Relaxed point defects in La3Bi5O12 (I-43m)

Each is one defect in a periodic cell, named by the atoms that it adds and removes. Nearby atoms may have rearranged, and its site needn't be the most stable one. Unless it was free, the lattice is the bulk crystal's, which may come from another functional.

One O vacancy (Bi20La12O47, charge +2), loosely relaxed in r2SCAN:
79
Lattice="0 0 -11.3563 0 11.3563 0 11.3563 0 0" pbc="T T T"
Bi 8.202 0.009 -11.346
Bi 0.009 8.202 -11.346
O 6.942 1.184 -10.16
O 10.166 4.39 -10.153
O 1.185 6.944 -10.159
O 4.39 10.164 -10.153
O 6.897 6.897 -10.041
O 3.846 1.55 -9.853
O 1.553 3.844 -9.856
O 4.41 4.409 -9.919
O 9.814 7.512 -9.815
O 7.512 9.814 -9.816
O 7.163 4.167 -9.531
O 4.166 7.16 -9.53
Bi 5.715 5.714 -8.787
Bi 3.128 3.127 -8.681
Bi 8.548 2.814 -8.566
Bi 2.815 8.546 -8.566
La 11.347 5.673 -8.502
Bi 8.381 8.382 -8.5
La 5.673 11.346 -8.502
Bi 11.137 11.139 -8.292
O 9.774 9.775 -7.503
O 7.192 1.82 -7.205
O 9.457 4.167 -7.16
O 1.817 7.191 -7.206
O 4.166 9.458 -7.159
O 10.343 1.226 -7.042
O 1.224 10.345 -7.041
O 4.403 1.257 -6.878
O 1.258 4.402 -6.88
O 10.099 6.882 -6.856
O 6.882 10.1 -6.856
La 8.51 0.034 -5.667
Bi 5.625 2.496 -5.681
Bi 2.496 5.626 -5.682
Bi 8.806 5.76 -5.657
La 0.033 8.511 -5.667
Bi 5.76 8.808 -5.656
La 11.241 2.921 -5.564
La 2.918 11.242 -5.561
O 1.18 1.183 -4.531
O 6.858 1.287 -4.49
O 1.284 6.857 -4.491
O 10.203 10.204 -4.463
O 9.987 4.535 -4.426
O 4.534 9.988 -4.426
O 9.575 7.277 -4.154
O 7.277 9.578 -4.154
O 4.128 1.777 -4.129
O 1.777 4.129 -4.13
O 9.809 1.578 -3.861
O 1.578 9.81 -3.861
Bi 0.027 0.028 -3.22
Bi 8.416 2.93 -2.9
Bi 2.93 8.417 -2.901
Bi 2.77 2.771 -2.769
La 11.349 5.715 -2.825
Bi 8.61 8.611 -2.759
La 5.714 11.351 -2.826
Bi 5.688 5.688 -2.534
O 7.226 7.227 -1.862
O 4.137 4.138 -1.84
O 7.497 1.551 -1.515
O 9.794 3.865 -1.529
O 1.55 7.498 -1.515
O 3.865 9.794 -1.529
O 6.857 4.507 -1.268
O 4.505 6.858 -1.269
O 4.413 1.174 -1.191
O 1.175 4.412 -1.193
O 10.162 6.98 -1.182
O 6.977 10.163 -1.181
La 2.809 5.717 -0.05
La 5.717 2.809 -0.05
Bi 11.314 3.161 -0.044
La 8.532 5.683 -0.013
La 5.682 8.53 -0.012
Bi 3.161 11.313 -0.043

One O vacancy (Bi20La12O47, charge +1, atomic moments summing to 0.6 μB), loosely relaxed in r2SCAN:
79
Lattice="0 0 -11.3563 0 11.3563 0 11.3563 0 0" pbc="T T T"
O 6.992 1.186 -10.156
O 1.186 6.993 -10.155
O 10.153 4.402 -10.14
O 4.402 10.153 -10.14
O 4.409 4.409 -10.006
O 6.868 6.868 -10.041
O 3.973 1.561 -9.886
O 1.562 3.972 -9.887
O 9.805 7.51 -9.825
O 7.51 9.806 -9.825
O 7.18 4.14 -9.536
O 4.138 7.178 -9.536
Bi 5.65 5.65 -8.822
Bi 8.564 2.804 -8.576
Bi 2.892 2.892 -8.569
Bi 2.804 8.564 -8.576
La 5.694 0.002 -8.518
La 0.002 5.694 -8.518
Bi 8.39 8.391 -8.493
Bi 11.189 11.19 -8.27
O 9.787 9.789 -7.524
O 7.207 1.81 -7.213
O 9.458 4.162 -7.156
O 1.809 7.207 -7.213
O 4.162 9.458 -7.156
O 10.309 1.212 -7
O 1.212 10.31 -7.001
O 4.434 1.235 -6.872
O 1.235 4.434 -6.871
O 10.091 6.885 -6.858
O 6.886 10.09 -6.859
La 8.515 0.027 -5.669
Bi 5.639 2.495 -5.694
Bi 2.495 5.64 -5.694
Bi 8.806 5.75 -5.661
La 0.027 8.516 -5.671
Bi 5.75 8.807 -5.661
La 11.251 2.921 -5.579
La 2.92 11.251 -5.579
O 1.182 1.182 -4.54
O 6.863 1.281 -4.493
O 1.278 6.863 -4.494
O 9.997 4.537 -4.428
O 4.536 9.998 -4.428
O 10.201 10.201 -4.448
O 9.566 7.274 -4.153
O 7.275 9.567 -4.153
O 4.129 1.786 -4.145
O 1.786 4.13 -4.145
O 9.82 1.583 -3.858
O 1.584 9.821 -3.859
Bi 0.034 0.034 -3.222
Bi 8.428 2.931 -2.883
Bi 2.931 8.428 -2.883
La 5.716 0 -2.823
Bi 2.774 2.775 -2.78
La -0.001 5.716 -2.823
Bi 8.607 8.607 -2.756
Bi 5.683 5.683 -2.536
O 4.14 4.141 -1.866
O 7.227 7.227 -1.856
O 7.518 1.527 -1.526
O 9.806 3.854 -1.511
O 1.526 7.52 -1.526
O 3.855 9.807 -1.512
O 6.859 4.504 -1.276
O 4.503 6.86 -1.276
O 4.413 1.185 -1.218
O 1.184 4.411 -1.219
O 10.158 6.97 -1.179
O 6.967 10.159 -1.178
La 5.693 2.821 -0.006
Bi 11.352 3.191 -0.005
La 2.819 5.691 -0.005
La 8.514 5.68 0.001
Bi 11.352 8.215 -0.001
La 5.679 8.514 0.001
Bi 3.191 11.352 -0.005
Bi 8.215 11.352 -0.001

One La vacancy (Bi20La11O48, charge -3), loosely relaxed in r2SCAN:
79
Lattice="0 0 -11.3563 0 11.3563 0 11.3563 0 0" pbc="T T T"
La 5.556 2.973 -11.351
Bi 11.333 8.279 -11.35
O 6.866 1.226 -10.217
O 10.202 4.443 -10.223
O 4.374 10.16 -10.203
O 6.835 6.816 -10.125
O 1.202 7.228 -10.059
O 3.794 1.502 -9.811
O 4.478 4.381 -9.812
O 9.748 7.519 -9.839
O 7.482 9.842 -9.782
O 1.273 3.543 -9.641
O 7.289 4.162 -9.519
O 4.407 7.396 -9.221
Bi 5.704 5.672 -8.76
La 0.125 5.686 -8.65
Bi 8.604 2.78 -8.587
Bi 2.787 8.573 -8.598
Bi 2.894 2.921 -8.466
Bi 8.432 8.451 -8.457
La 5.648 11.35 -8.545
Bi 0.036 0.034 -8.17
O 9.806 9.825 -7.534
O 1.566 1.483 -7.395
O 7.231 1.855 -7.213
O 9.554 4.106 -7.197
O 1.885 7.229 -7.18
O 4.117 9.644 -7.161
O 1.17 10.13 -6.965
O 10.175 1.188 -6.924
O 4.512 1.283 -6.908
O 1.304 4.526 -6.881
O 10.171 6.823 -6.903
O 6.861 10.115 -6.864
La 2.839 0 -5.681
La 8.519 0.003 -5.682
La 0.033 2.867 -5.69
Bi 2.56 5.681 -5.681
Bi 8.922 5.681 -5.68
La 0.034 8.495 -5.674
Bi 5.646 8.863 -5.712
Bi 5.644 2.495 -5.649
O 6.861 1.245 -4.496
O 10.172 4.54 -4.457
O 1.306 6.836 -4.479
O 4.515 10.076 -4.454
O 1.169 1.231 -4.4
O 10.176 10.174 -4.44
O 4.115 1.713 -4.2
O 1.886 4.132 -4.182
O 9.557 7.257 -4.162
O 7.233 9.507 -4.147
O 1.567 9.878 -3.97
O 9.805 1.536 -3.828
Bi 0.037 11.327 -3.193
Bi 8.433 2.911 -2.903
Bi 2.896 8.441 -2.897
La 5.647 0.01 -2.816
Bi 2.787 2.787 -2.764
Bi 8.605 8.582 -2.773
La 0.125 5.674 -2.711
Bi 5.703 5.688 -2.604
O 4.408 3.963 -2.142
O 7.288 7.201 -1.84
O 1.273 7.823 -1.721
O 7.48 1.522 -1.578
O 3.794 9.861 -1.55
O 9.75 3.841 -1.522
O 4.48 6.979 -1.547
O 1.204 4.135 -1.301
O 4.375 1.204 -1.156
O 6.836 4.547 -1.24
O 10.202 6.916 -1.136
O 6.865 10.137 -1.143
Bi 3.119 0.002 -0.003
Bi 8.115 0.003 -0.001
Bi 11.334 3.082 -0.011
La 8.519 5.678 -0.002
La 5.554 8.393 -0.008

One La vacancy (Bi20La11O48, charge -2, atomic moments summing to 0.9 μB), loosely relaxed in r2SCAN:
79
Lattice="0 0 -11.3563 0 11.3563 0 11.3563 0 0" pbc="T T T"
La 8.515 5.689 -11.351
La 5.528 2.955 -11.341
O 6.83 1.228 -10.227
O 10.219 4.455 -10.225
O 4.359 10.149 -10.201
O 6.822 6.812 -10.096
O 1.201 7.237 -10.052
O 3.77 1.482 -9.841
O 9.738 7.535 -9.846
O 7.461 9.853 -9.774
O 1.255 3.526 -9.665
O 7.268 4.186 -9.484
O 4.442 4.261 -9.536
O 4.401 7.354 -9.196
La 0.151 5.686 -8.651
Bi 5.744 5.694 -8.669
Bi 8.594 2.791 -8.57
Bi 2.793 8.56 -8.591
La 5.629 0.006 -8.546
Bi 2.848 2.857 -8.505
Bi 8.426 8.46 -8.464
Bi 11.347 11.351 -8.191
O 9.801 9.829 -7.532
O 1.565 1.48 -7.41
O 7.219 1.864 -7.198
O 9.595 4.102 -7.202
O 1.895 7.215 -7.164
O 4.123 9.689 -7.177
O 4.425 1.472 -6.997
O 1.512 4.44 -6.974
O 1.17 10.148 -6.973
O 10.191 1.194 -6.931
O 10.213 6.806 -6.902
O 6.853 10.152 -6.867
La 2.848 0.007 -5.681
La 8.521 0.013 -5.673
La 0.054 2.881 -5.699
Bi 2.614 5.689 -5.673
Bi 8.946 5.685 -5.68
La 0.051 8.491 -5.665
Bi 5.652 8.887 -5.719
Bi 5.65 2.542 -5.646
O 6.859 1.265 -4.501
O 10.2 4.541 -4.469
O 1.324 6.825 -4.487
O 4.522 10.1 -4.47
O 1.162 1.23 -4.427
O 10.181 10.173 -4.439
O 4.129 1.721 -4.229
O 1.901 4.137 -4.212
O 9.573 7.256 -4.164
O 7.239 9.506 -4.156
O 1.581 9.883 -3.981
O 9.801 1.538 -3.825
Bi 0.045 11.326 -3.197
Bi 8.421 2.899 -2.91
Bi 2.905 8.43 -2.909
La 5.65 0.015 -2.821
Bi 2.781 2.785 -2.776
Bi 8.604 8.58 -2.778
La 0.135 5.681 -2.723
Bi 5.695 5.68 -2.57
O 4.38 3.963 -2.1
O 7.298 7.187 -1.841
O 1.283 7.827 -1.727
O 7.452 1.532 -1.575
O 3.815 9.853 -1.566
O 9.722 3.844 -1.516
O 4.473 6.983 -1.532
O 1.191 4.082 -1.339
O 4.352 1.207 -1.162
O 6.79 4.553 -1.172
O 10.22 6.9 -1.131
O 6.864 10.135 -1.146
Bi 11.28 3.07 -0.053
Bi 8.1 0.009 -0.002
Bi 11.333 8.282 -0.002
La 5.562 8.39 -0.006
Bi 3.107 11.316 -0.041

One Bi vacancy (Bi19La12O48, charge -3), loosely relaxed in r2SCAN:
79
Lattice="0 0 -11.3563 0 11.3563 0 11.3563 0 0" pbc="T T T"
La 8.481 5.676 -11.355
Bi 0.016 3.165 -11.319
La 5.578 8.632 -11.349
O 7.029 1.188 -10.167
O 10.182 4.428 -10.163
O 1.15 6.927 -10.205
O 4.531 4.494 -10.121
O 6.823 6.886 -10.094
O 1.588 3.83 -9.819
O 9.798 7.535 -9.839
O 4.418 9.828 -9.824
O 7.554 9.847 -9.845
O 4.083 1.658 -9.696
O 7.27 4.185 -9.481
O 4.022 7.067 -9.461
Bi 5.67 5.676 -8.846
Bi 2.843 8.658 -8.657
Bi 8.595 2.783 -8.57
La 5.582 11.351 -8.63
La 0.019 5.714 -8.505
Bi 8.43 8.473 -8.473
Bi 2.997 2.915 -8.439
Bi 0.017 0.035 -8.19
O 1.587 1.535 -7.525
O 9.799 9.839 -7.536
O 7.27 1.872 -7.168
O 9.535 4.156 -7.197
O 1.732 7.202 -7.202
O 4.022 9.458 -7.064
O 4.531 1.236 -6.86
O 10.182 1.191 -6.927
O 1.207 4.485 -6.869
O 10.032 6.883 -6.882
O 6.823 10.094 -6.884
O 1.151 10.207 -6.926
Bi 5.671 2.509 -5.677
Bi 2.453 5.677 -5.676
Bi 8.819 5.677 -5.677
La 0.019 8.505 -5.714
Bi 5.67 8.845 -5.675
La 2.853 11.355 -5.676
La 8.482 11.355 -5.677
La 0.019 2.849 -5.641
O 6.823 1.26 -4.468
O 10.031 4.472 -4.47
O 1.208 6.87 -4.484
O 4.531 10.119 -4.492
O 1.151 1.149 -4.427
O 10.183 10.164 -4.428
O 4.021 1.896 -4.289
O 1.731 4.152 -4.151
O 9.535 7.198 -4.155
O 7.271 9.483 -4.184
O 9.798 1.515 -3.82
O 1.588 9.821 -3.829
Bi 0.018 11.319 -3.164
Bi 8.431 2.881 -2.881
Bi 2.997 8.441 -2.913
La 0.02 5.641 -2.849
Bi 8.595 8.571 -2.782
La 5.578 0.006 -2.722
Bi 2.843 2.697 -2.697
Bi 5.671 5.678 -2.509
O 4.021 4.29 -1.896
O 7.271 7.169 -1.871
O 4.081 9.699 -1.655
O 4.416 1.529 -1.526
O 7.554 1.508 -1.508
O 9.799 3.818 -1.514
O 1.587 7.526 -1.534
O 6.822 4.469 -1.259
O 4.531 6.862 -1.237
O 10.182 6.926 -1.19
O 7.026 10.168 -1.186
O 1.151 4.427 -1.148
Bi 8.263 -0.001 0.001
La 5.581 2.722 -0.004
La 2.853 5.678 0
Bi 0.017 8.19 -0.035

One interstitial O atom (Bi20La12O49, charge -2), loosely relaxed in r2SCAN:
81
Lattice="0 0 -11.3563 0 11.3563 0 11.3563 0 0" pbc="T T T"
Bi 3.151 0.027 -11.333
Bi 8.314 0.042 -11.316
Bi 11.313 3.041 -11.317
Bi 11.33 8.207 -11.334
O 6.986 1.2 -10.16
O 10.157 4.37 -10.159
O 1.178 6.962 -10.165
O 4.396 10.179 -10.165
O 4.458 4.485 -10.119
O 6.872 6.9 -10.118
O 10.01 1.346 -10.004
O 3.857 1.544 -9.814
O 1.521 3.833 -9.796
O 9.812 7.499 -9.816
O 7.523 9.837 -9.796
O 7.19 4.169 -9.686
O 4.143 7.212 -9.508
Bi 5.693 5.664 -8.903
Bi 8.634 2.723 -8.635
Bi 2.769 8.588 -8.571
La 0.001 5.647 -8.515
La 5.711 11.355 -8.515
Bi 2.904 2.919 -8.441
Bi 8.438 8.454 -8.442
Bi 11.313 0.045 -8.323
O 1.521 1.563 -7.527
O 9.795 9.837 -7.531
O 7.19 1.671 -7.192
O 9.687 4.167 -7.189
O 1.847 7.204 -7.209
O 4.153 9.508 -7.209
O 10.158 1.2 -6.989
O 4.457 1.242 -6.874
O 1.334 4.489 -6.87
O 10.113 6.899 -6.873
O 6.87 10.02 -6.872
O 1.218 10.141 -6.928
Bi 5.693 2.456 -5.695
La 0.002 2.844 -5.713
Bi 2.538 5.694 -5.666
Bi 8.898 5.662 -5.696
La 0.023 8.557 -5.699
Bi 5.663 8.819 -5.667
La 2.8 11.335 -5.697
La 8.513 11.352 -5.717
O 6.873 1.239 -4.461
O 10.114 4.485 -4.458
O 1.283 6.876 -4.484
O 4.483 10.072 -4.484
O 1.178 1.195 -4.398
O 10.163 10.178 -4.401
O 1.847 4.151 -4.155
O 7.208 9.507 -4.156
O 4.145 1.854 -4.147
O 9.507 7.21 -4.146
O 9.811 1.542 -3.861
O 1.523 9.835 -3.823
Bi 11.331 0.026 -3.154
Bi 8.438 2.917 -2.906
Bi 2.89 8.466 -2.893
Bi 2.77 2.788 -2.772
La 0.022 5.663 -2.803
Bi 8.571 8.585 -2.774
La 5.692 11.335 -2.804
Bi 5.664 5.693 -2.539
O 4.152 4.151 -1.851
O 7.208 7.204 -1.851
O 7.523 1.563 -1.523
O 9.794 3.829 -1.522
O 1.521 7.538 -1.525
O 3.819 9.835 -1.525
O 6.87 4.488 -1.336
O 4.483 6.876 -1.286
O 4.396 1.196 -1.18
O 1.215 4.431 -1.216
O 10.162 6.96 -1.181
O 6.921 10.144 -1.216
La 5.71 2.845 -0.004
La 8.513 5.647 -0.003
La 2.8 5.664 -0.023
La 5.692 8.556 -0.023

One interstitial O atom (Bi20La12O49, charge -1, atomic moments summing to 0.9 μB), loosely relaxed in r2SCAN:
81
Lattice="0 0 -11.3563 0 11.3563 0 11.3563 0 0" pbc="T T T"
Bi 3.152 0.009 -11.351
Bi 11.348 8.206 -11.351
Bi 8.266 0.03 -11.329
Bi 11.327 3.089 -11.328
O 6.96 1.192 -10.167
O 10.166 4.396 -10.167
O 1.191 6.964 -10.171
O 4.394 10.166 -10.171
O 4.496 4.487 -10.113
O 6.87 6.862 -10.112
O 9.878 1.48 -9.874
O 3.847 1.534 -9.824
O 1.536 3.843 -9.807
O 9.821 7.511 -9.825
O 7.513 9.822 -9.809
O 7.232 4.127 -9.626
O 4.148 7.208 -9.494
Bi 5.675 5.681 -8.874
Bi 8.6 2.757 -8.601
Bi 2.767 8.59 -8.574
Bi 2.907 2.908 -8.451
La 0.012 5.659 -8.528
Bi 8.449 8.451 -8.452
La 5.699 11.343 -8.527
Bi 11.325 0.032 -8.273
O 1.535 1.552 -7.518
O 9.806 9.823 -7.519
O 7.232 1.734 -7.232
O 9.623 4.126 -7.231
O 1.839 7.209 -7.212
O 4.148 9.515 -7.212
O 10.166 1.191 -6.962
O 4.496 1.248 -6.873
O 1.308 4.487 -6.872
O 10.108 6.861 -6.871
O 6.872 10.044 -6.873
O 1.205 10.153 -6.935
Bi 5.675 2.486 -5.678
La 0.013 2.83 -5.7
Bi 2.526 5.686 -5.674
Bi 8.87 5.681 -5.677
La 0.021 8.54 -5.699
Bi 5.672 8.828 -5.675
La 2.817 11.335 -5.698
La 8.526 11.343 -5.701
O 6.871 1.248 -4.499
O 10.108 4.487 -4.497
O 1.278 6.87 -4.489
O 4.487 10.077 -4.491
O 1.193 1.187 -4.395
O 10.17 10.164 -4.397
O 4.147 1.868 -4.152
O 9.493 7.208 -4.15
O 7.21 9.515 -4.151
O 1.839 4.148 -4.149
O 9.823 1.533 -3.847
O 1.534 9.823 -3.838
Bi 11.349 0.007 -3.154
Bi 8.449 2.907 -2.908
Bi 2.902 8.455 -2.904
Bi 2.767 2.786 -2.77
La 0.019 5.662 -2.819
Bi 8.572 8.588 -2.77
La 5.692 11.338 -2.826
Bi 5.671 5.685 -2.529
O 4.147 4.148 -1.843
O 7.21 7.209 -1.843
O 7.512 1.551 -1.538
O 9.806 3.84 -1.535
O 1.532 7.523 -1.536
O 3.834 9.824 -1.536
O 6.872 4.486 -1.314
O 4.488 6.871 -1.282
O 4.394 1.188 -1.194
O 1.204 4.427 -1.204
O 10.168 6.963 -1.194
O 6.925 10.156 -1.206
La 5.7 2.831 -0.016
La 2.817 5.664 -0.023
La 8.526 5.656 -0.014
La 5.693 8.54 -0.022

One interstitial La atom (Bi20La13O48, charge +3), loosely relaxed in r2SCAN:
81
Lattice="0 0 -11.3563 0 11.3563 0 11.3563 0 0" pbc="T T T"
Bi 11.347 3.15 -11.346
O 6.936 0.987 -10.169
O 1.236 6.993 -10.158
O 4.2 10.099 -10.249
O 10.109 4.35 -10.107
O 6.867 6.887 -10.073
O 4.469 4.453 -10.045
O 9.868 7.295 -9.871
O 7.72 9.684 -9.869
O 3.645 1.486 -9.802
O 1.477 3.884 -9.794
O 7.203 4.226 -9.593
O 4.139 7.203 -9.546
Bi 5.631 5.714 -8.832
Bi 8.677 3.083 -8.678
La 5.147 0.039 -8.585
Bi 2.735 8.525 -8.598
La 0.074 5.685 -8.507
Bi 8.521 8.111 -8.522
Bi 2.875 2.996 -8.439
La 8.335 0.005 -8.334
Bi 0.275 0.04 -8.169
O 9.872 9.684 -7.732
O 1.553 1.593 -7.393
O 4.182 9.565 -7.295
O 7.257 1.919 -7.248
O 9.59 4.226 -7.204
O 1.835 7.166 -7.198
O 10.171 0.987 -6.94
O 4.425 1.359 -6.851
O 10.074 6.888 -6.866
O 1.261 10.149 -6.876
O 6.885 10.37 -6.881
O 1.307 4.448 -6.846
Bi 5.774 8.942 -5.772
Bi 5.712 2.563 -5.711
La 0.013 2.841 -5.651
La 0.021 8.501 -5.658
La 2.849 0.04 -5.557
Bi 2.536 5.658 -5.645
Bi 8.83 5.715 -5.632
La 8.583 0.044 -5.144
O 10.039 4.454 -4.467
O 1.286 6.88 -4.48
O 4.533 10.061 -4.532
O 6.85 1.362 -4.419
O 1.16 1.208 -4.344
O 7.295 9.571 -4.178
O 10.249 10.101 -4.204
O 4.13 1.85 -4.132
O 1.789 4.149 -4.128
O 9.546 7.205 -4.14
O 1.61 9.852 -3.825
O 9.804 1.487 -3.644
Bi 0.134 11.315 -3.029
Bi 8.439 2.997 -2.873
Bi 2.924 8.411 -2.925
La 5.556 0.04 -2.848
Bi 2.756 2.79 -2.757
La 0.017 5.67 -2.842
Bi 8.599 8.525 -2.735
Bi 5.644 5.658 -2.537
O 4.127 4.15 -1.79
O 7.2 7.165 -1.837
O 7.394 1.592 -1.551
O 3.824 9.853 -1.61
O 9.794 3.882 -1.474
O 1.538 7.513 -1.539
O 6.847 4.448 -1.311
O 4.48 6.882 -1.29
O 6.871 10.149 -1.257
O 4.341 1.208 -1.159
O 1.168 4.401 -1.167
O 10.157 6.993 -1.238
Bi 8.166 0.038 -0.271
La 8.507 5.684 -0.076
Bi 3.025 11.314 -0.134
La 5.652 2.841 -0.017
La 2.842 5.673 -0.018
Bi 0.031 8.189 -0.032
La 5.654 8.498 -0.02

One interstitial La atom (Bi20La13O48, charge +2, atomic moments summing to 0.5 μB), loosely relaxed in r2SCAN:
81
Lattice="0 0 -11.3563 0 11.3563 0 11.3563 0 0" pbc="T T T"
Bi 11.336 3.132 -11.342
O 6.901 0.935 -10.193
O 1.24 6.995 -10.155
O 4.186 10.099 -10.235
O 10.109 4.35 -10.103
O 4.467 4.443 -10.058
O 6.871 6.887 -10.079
O 9.873 7.28 -9.87
O 7.769 9.662 -9.898
O 3.642 1.487 -9.792
O 1.475 3.886 -9.786
O 7.201 4.214 -9.63
O 4.141 7.199 -9.532
Bi 5.639 5.699 -8.853
Bi 8.697 3.074 -8.693
La 5.154 0.045 -8.578
Bi 2.734 8.528 -8.591
La 0.08 5.683 -8.503
Bi 8.533 8.125 -8.526
La 8.347 0.024 -8.386
Bi 2.869 2.997 -8.431
Bi 0.278 0.039 -8.214
O 9.886 9.686 -7.752
O 1.54 1.61 -7.397
O 4.177 9.564 -7.288
O 7.231 1.906 -7.231
O 9.629 4.223 -7.195
O 1.837 7.165 -7.19
O 10.177 0.978 -6.955
O 10.087 6.896 -6.872
O 1.257 10.151 -6.858
O 6.888 10.344 -6.902
O 4.404 1.354 -6.841
O 1.319 4.451 -6.843
Bi 5.766 8.948 -5.768
Bi 5.707 2.549 -5.708
La 0.011 2.832 -5.663
La 0.023 8.514 -5.66
La 2.828 0.037 -5.551
Bi 2.537 5.662 -5.635
Bi 8.856 5.71 -5.633
La 8.566 0.054 -5.183
O 10.056 4.448 -4.457
O 1.289 6.884 -4.473
O 4.521 10.064 -4.52
O 6.842 1.359 -4.403
O 1.148 1.21 -4.335
O 7.282 9.59 -4.178
O 10.23 10.108 -4.227
O 4.12 1.843 -4.121
O 1.793 4.147 -4.129
O 9.553 7.207 -4.142
O 1.589 9.851 -3.807
O 9.793 1.495 -3.67
Bi 0.094 11.322 -3.028
Bi 8.434 2.995 -2.87
Bi 2.917 8.417 -2.919
La 5.569 0.029 -2.819
La 0.017 5.673 -2.835
Bi 2.753 2.792 -2.747
Bi 8.586 8.542 -2.732
Bi 5.641 5.665 -2.529
O 4.13 4.152 -1.794
O 7.193 7.17 -1.821
O 3.804 9.857 -1.598
O 7.427 1.605 -1.532
O 9.794 3.888 -1.477
O 1.53 7.518 -1.534
O 6.848 4.448 -1.315
O 4.473 6.89 -1.285
O 4.329 1.214 -1.152
O 1.174 4.412 -1.171
O 10.15 7.005 -1.24
O 6.837 10.162 -1.23
Bi 8.278 0.03 -0.289
La 8.505 5.684 -0.077
Bi 3.017 11.322 -0.119
La 5.683 2.814 -0.005
La 2.841 5.669 -0.016
Bi 0.021 8.193 -0.022
La 5.668 8.521 -0.018

One interstitial Bi atom (Bi21La12O48, charge +5), loosely relaxed in r2SCAN:
81
Lattice="0 0 -11.3563 0 11.3563 0 11.3563 0 0" pbc="T T T"
Bi 11.331 3.007 -11.331
O 4.18 10.132 -10.26
O 6.797 0.978 -10.232
O 1.222 6.92 -10.188
O 10.14 4.308 -10.138
O 4.455 4.459 -10.101
O 6.875 6.886 -10.069
O 3.633 1.488 -9.878
O 1.471 3.862 -9.879
O 9.846 7.265 -9.848
O 7.685 9.658 -9.78
O 7.181 4.176 -9.601
O 4.121 7.189 -9.579
Bi 5.629 5.689 -8.858
La 5.186 0.081 -8.599
Bi 8.646 2.991 -8.647
Bi 2.761 8.539 -8.613
Bi 2.862 2.986 -8.488
La 0.049 5.642 -8.52
Bi 8.48 7.993 -8.483
Bi 8.406 11.179 -8.407
Bi 0.269 0.087 -8.114
O 9.782 9.658 -7.693
O 1.569 1.613 -7.343
O 7.26 1.903 -7.255
O 4.203 9.584 -7.306
O 9.598 4.174 -7.18
O 1.826 7.187 -7.213
O 6.979 10.443 -6.975
O 10.071 6.885 -6.875
O 10.229 0.977 -6.802
O 4.417 1.383 -6.832
O 1.331 4.447 -6.838
O 1.251 10.184 -6.818
Bi 5.784 2.589 -5.785
Bi 5.812 8.991 -5.811
Bi 2.565 5.735 -5.72
La 0.041 2.856 -5.605
Bi 8.858 5.69 -5.629
La 0.014 8.505 -5.633
La 2.845 0.074 -5.524
La 8.597 0.084 -5.185
O 4.578 10.133 -4.576
O 10.101 4.461 -4.456
O 1.312 6.875 -4.47
O 6.831 1.385 -4.415
O 7.308 9.587 -4.202
O 10.265 10.135 -4.188
O 4.128 1.905 -4.129
O 1.836 4.163 -4.139
O 9.578 7.191 -4.122
O 1.392 1.426 -3.846
O 1.598 9.923 -3.804
O 9.876 1.489 -3.631
Bi 8.487 2.988 -2.863
Bi 2.902 8.448 -2.902
Bi 0.104 11.307 -2.898
La 5.523 0.075 -2.845
Bi 2.82 2.871 -2.822
La 0.043 5.649 -2.838
Bi 8.613 8.54 -2.76
Bi 5.72 5.738 -2.563
O 4.137 4.166 -1.841
O 7.214 7.19 -1.826
O 7.343 1.614 -1.569
O 3.808 9.923 -1.595
O 9.877 3.862 -1.47
O 1.542 7.477 -1.541
O 3.844 1.428 -1.394
O 1.392 3.892 -1.393
O 6.837 4.449 -1.329
O 4.473 6.874 -1.305
O 6.818 10.185 -1.251
O 10.189 6.92 -1.222
Bi 8.112 0.09 -0.269
Bi 2.898 11.307 -0.105
La 5.602 2.855 -0.043
La 2.836 5.648 -0.042
La 8.519 5.643 -0.049
Bi 0.015 8.154 -0.015
La 5.631 8.51 -0.01

One interstitial Bi atom (Bi21La12O48, charge +3), loosely relaxed in r2SCAN:
81
Lattice="0 0 -11.3563 0 11.3563 0 11.3563 0 0" pbc="T T T"
O 4.24 10.115 -10.258
O 6.875 0.968 -10.211
O 1.24 7.005 -10.162
O 10.133 4.353 -10.134
O 4.464 4.456 -10.059
O 6.887 6.879 -10.086
O 9.86 7.28 -9.866
O 3.66 1.506 -9.824
O 1.5 3.891 -9.809
O 7.71 9.646 -9.8
O 7.201 4.197 -9.595
O 4.161 7.205 -9.56
Bi 5.646 5.695 -8.849
La 5.216 0.087 -8.601
Bi 8.637 3.001 -8.639
Bi 2.768 8.536 -8.609
Bi 2.905 3.014 -8.461
La 0.079 5.661 -8.53
Bi 8.496 8.006 -8.5
Bi 8.422 11.176 -8.422
Bi 0.295 0.099 -8.164
O 9.802 9.645 -7.722
O 1.575 1.619 -7.403
O 7.26 1.916 -7.253
O 4.231 9.584 -7.313
O 9.592 4.195 -7.201
O 1.862 7.18 -7.207
O 6.983 10.433 -6.978
O 10.212 0.964 -6.876
O 4.43 1.373 -6.857
O 1.324 4.462 -6.857
O 10.081 6.88 -6.889
O 1.264 10.152 -6.908
Bi 5.822 8.967 -5.821
Bi 5.709 2.578 -5.712
Bi 2.55 5.674 -5.657
La 0.032 8.506 -5.667
La 2.862 0.037 -5.582
La 0.038 2.854 -5.648
Bi 8.847 5.695 -5.648
La 8.597 0.094 -5.215
O 4.573 10.061 -4.573
O 10.056 4.458 -4.464
O 1.295 6.891 -4.49
O 1.188 1.213 -4.353
O 6.854 1.379 -4.426
O 9.557 7.209 -4.166
O 7.311 9.591 -4.228
O 10.256 10.116 -4.245
O 4.14 1.856 -4.144
O 1.799 4.16 -4.137
O 1.627 9.855 -3.853
O 9.824 1.508 -3.659
Bi 0.136 11.32 -3.057
La 5.578 0.038 -2.862
Bi 8.459 3.014 -2.904
Bi 2.935 8.413 -2.938
Bi 2.763 2.795 -2.767
La 0.025 5.686 -2.846
Bi 8.606 8.536 -2.769
Bi 5.654 5.671 -2.555
O 7.201 7.181 -1.865
O 4.136 4.158 -1.801
O 7.402 1.617 -1.576
O 3.849 9.854 -1.629
O 9.807 3.89 -1.499
O 1.541 7.54 -1.545
O 6.855 4.461 -1.329
O 4.483 6.889 -1.305
O 6.9 10.151 -1.26
O 4.35 1.212 -1.188
O 1.177 4.424 -1.178
O 10.159 7.006 -1.242
Bi 8.159 0.098 -0.293
La 8.528 5.659 -0.085
Bi 3.054 11.318 -0.138
La 5.648 2.852 -0.041
Bi 0.003 3.162 -0.005
La 2.845 5.686 -0.027
Bi 0.03 8.198 -0.032
La 5.656 8.499 -0.036
